Relaxed structures: Fm-3m Cu(110) on Aea2 Si2CN4(100)

4 cells of Cu(110) on 1 of Si2CN4(100), with [1-10] along [001]; the film is strained by −2.4% and −4.2% in the plane and +3.0% along its normal. The learned potential PET-MAD placed the film on the substrate, for up to three pairs of terminations. DFT then relaxed up to 6 Å on each side of the interface, with the rest of the substrate held and the rest of the film rigid, and the same atoms of each slab alone.

The interface (7 C, 40 Cu, 28 N and 14 Si atoms), relaxed in r2SCAN+rVV10:
89
Lattice="4.8351 0 0 2.4176 6.9684 0 0 0 44.8" pbc="T T F"
N 4.102 2.68 7.11
N 1.886 0.836 7.535
Si 2.612 2.332 7.604
N 4.683 5.425 7.597
C 4.548 6.603 7.566
Si 4.814 3.79 8.126
N 1.663 3.497 8.402
N 4.098 3.741 9.742
Si 2.419 4.102 9.861
N 2.147 5.763 10.044
C 7.036 6.93 10.343
N 4.607 1.131 10.629
Si 4.84 2.788 10.969
N 1.672 3.189 11.128
N 4.098 3.167 12.48
Si 2.423 2.816 12.634
N 2.144 1.196 13.019
C 2.175 0 13.16
N 4.561 5.772 13.301
Si 4.841 4.153 13.685
N 1.681 3.801 13.84
N 4.098 3.801 15.203
Si 2.423 4.153 15.357
N 2.144 5.772 15.742
C 4.593 0 15.883
N 4.561 1.196 16.024
Si 4.841 2.816 16.409
N 1.681 3.167 16.563
N 4.098 3.167 17.926
Si 2.423 2.816 18.081
N 2.144 1.196 18.465
C 2.175 0 18.607
N 4.561 5.772 18.748
Si 4.841 4.153 19.132
N 1.681 3.801 19.287
N 4.09 3.78 20.635
Si 2.425 4.196 20.793
N 2.2 5.857 21.108
C 4.614 0.049 21.43
N 4.559 1.21 21.773
Si 4.831 2.885 21.915
N 1.678 3.243 22.029
N 4.086 3.478 23.36
N 4.645 6.285 23.492
Si 2.399 3.22 23.614
C 2.219 0.461 23.842
N 2.153 1.609 24.327
Si 4.839 4.731 24.307
N 1.681 4.4 24.585
Cu 3.146 4.918 26.026
Cu 0.73 1.397 26.287
Cu 3.142 1.395 26.264
Cu 5.574 4.813 26.436
Cu 4.341 6.586 27.509
Cu 6.774 6.629 27.52
Cu 1.943 3.105 27.618
Cu 4.327 3.104 27.555
Cu 0.724 1.366 28.833
Cu 3.132 1.355 28.833
Cu 3.131 4.876 28.803
Cu 5.56 4.871 28.88
Cu 4.34 3.12 30.133
Cu 4.343 6.603 30.14
Cu 1.93 3.119 30.164
Cu 6.768 6.61 30.152
Cu 0.719 1.383 31.449
Cu 3.137 4.862 31.438
Cu 3.138 1.378 31.453
Cu 5.554 4.863 31.451
Cu 1.929 3.122 32.764
Cu 4.346 3.122 32.764
Cu 4.346 6.606 32.764
Cu 6.764 6.606 32.764
Cu 0.721 1.38 34.038
Cu 3.138 1.38 34.038
Cu 3.138 4.864 34.038
Cu 5.556 4.864 34.038
Cu 1.932 3.122 35.311
Cu 4.35 3.122 35.311
Cu 4.35 6.606 35.311
Cu 6.768 6.606 35.311
Cu 0.723 1.379 36.626
Cu 3.141 1.379 36.626
Cu 3.141 4.863 36.626
Cu 5.558 4.863 36.626
Cu 1.932 3.121 37.826
Cu 4.35 3.121 37.826
Cu 4.35 6.605 37.826
Cu 6.767 6.605 37.826

The slab of Aea2 Si2CN4(100) alone (7 C, 28 N and 14 Si atoms), relaxed in r2SCAN+rVV10:
49
Lattice="4.8351 0 0 2.4176 6.9684 0 0 0 30.72" pbc="T T F"
N 4.102 2.68 6.592
N 1.886 0.836 7.017
C 4.548 6.603 7.048
Si 2.612 2.332 7.086
N 4.683 5.425 7.079
Si 4.814 3.79 7.608
N 1.663 3.497 7.884
N 4.098 3.741 9.224
Si 2.419 4.102 9.343
N 2.147 5.763 9.526
C 7.036 6.93 9.825
N 4.607 1.131 10.111
Si 4.84 2.788 10.451
N 1.672 3.189 10.61
N 4.098 3.167 11.962
Si 2.423 2.816 12.116
N 2.144 1.196 12.501
C 2.175 0 12.642
N 4.561 5.772 12.783
Si 4.841 4.153 13.167
N 1.681 3.801 13.322
N 4.098 3.801 14.685
Si 2.423 4.153 14.839
N 2.144 5.772 15.224
C 4.593 0 15.365
N 4.561 1.196 15.506
Si 4.841 2.816 15.891
N 1.681 3.167 16.045
N 4.098 3.167 17.408
Si 2.423 2.816 17.563
N 2.144 1.196 17.947
C 2.175 0 18.088
N 4.561 5.772 18.23
Si 4.841 4.153 18.614
N 1.681 3.801 18.769
N 4.093 3.779 20.122
Si 2.424 4.18 20.28
N 2.188 5.837 20.622
C 4.608 0.037 20.916
N 4.554 1.204 21.23
Si 4.838 2.868 21.391
N 1.682 3.227 21.507
N 4.085 3.491 22.844
Si 2.398 3.188 23.119
C 2.119 0.383 23.71
N 2.255 1.566 23.677
Si 5.027 4.651 23.663
N 4.324 6.147 23.759
N 1.686 4.294 24.135

The strained slab of Fm-3m Cu(110) alone (40 Cu atoms), relaxed in r2SCAN+rVV10:
40
Lattice="4.8351 0 0 2.4176 6.9684 0 0 0 25.6" pbc="T T F"
Cu 0.72 1.372 6.999
Cu 3.138 1.372 6.999
Cu 3.138 4.856 6.999
Cu 5.556 4.856 6.999
Cu 1.929 3.114 8.198
Cu 4.346 3.114 8.198
Cu 4.346 6.598 8.198
Cu 6.764 6.598 8.198
Cu 0.72 1.372 9.527
Cu 3.137 1.372 9.527
Cu 3.137 4.856 9.527
Cu 5.555 4.856 9.527
Cu 1.928 3.114 10.812
Cu 4.346 3.114 10.812
Cu 4.346 6.598 10.812
Cu 6.763 6.598 10.812
Cu 0.719 1.372 12.129
Cu 3.137 1.372 12.129
Cu 3.137 4.856 12.129
Cu 5.554 4.856 12.129
Cu 1.928 3.114 13.44
Cu 4.345 3.114 13.44
Cu 4.345 6.598 13.44
Cu 6.763 6.598 13.44
Cu 0.72 1.372 14.715
Cu 3.137 1.372 14.715
Cu 3.137 4.856 14.715
Cu 5.555 4.856 14.715
Cu 1.931 3.114 15.988
Cu 4.349 3.114 15.988
Cu 4.349 6.598 15.988
Cu 6.767 6.598 15.988
Cu 0.722 1.371 17.303
Cu 3.14 1.371 17.303
Cu 3.14 4.855 17.303
Cu 5.557 4.855 17.303
Cu 1.931 3.113 18.502
Cu 4.349 3.113 18.502
Cu 4.349 6.597 18.502
Cu 6.766 6.597 18.502
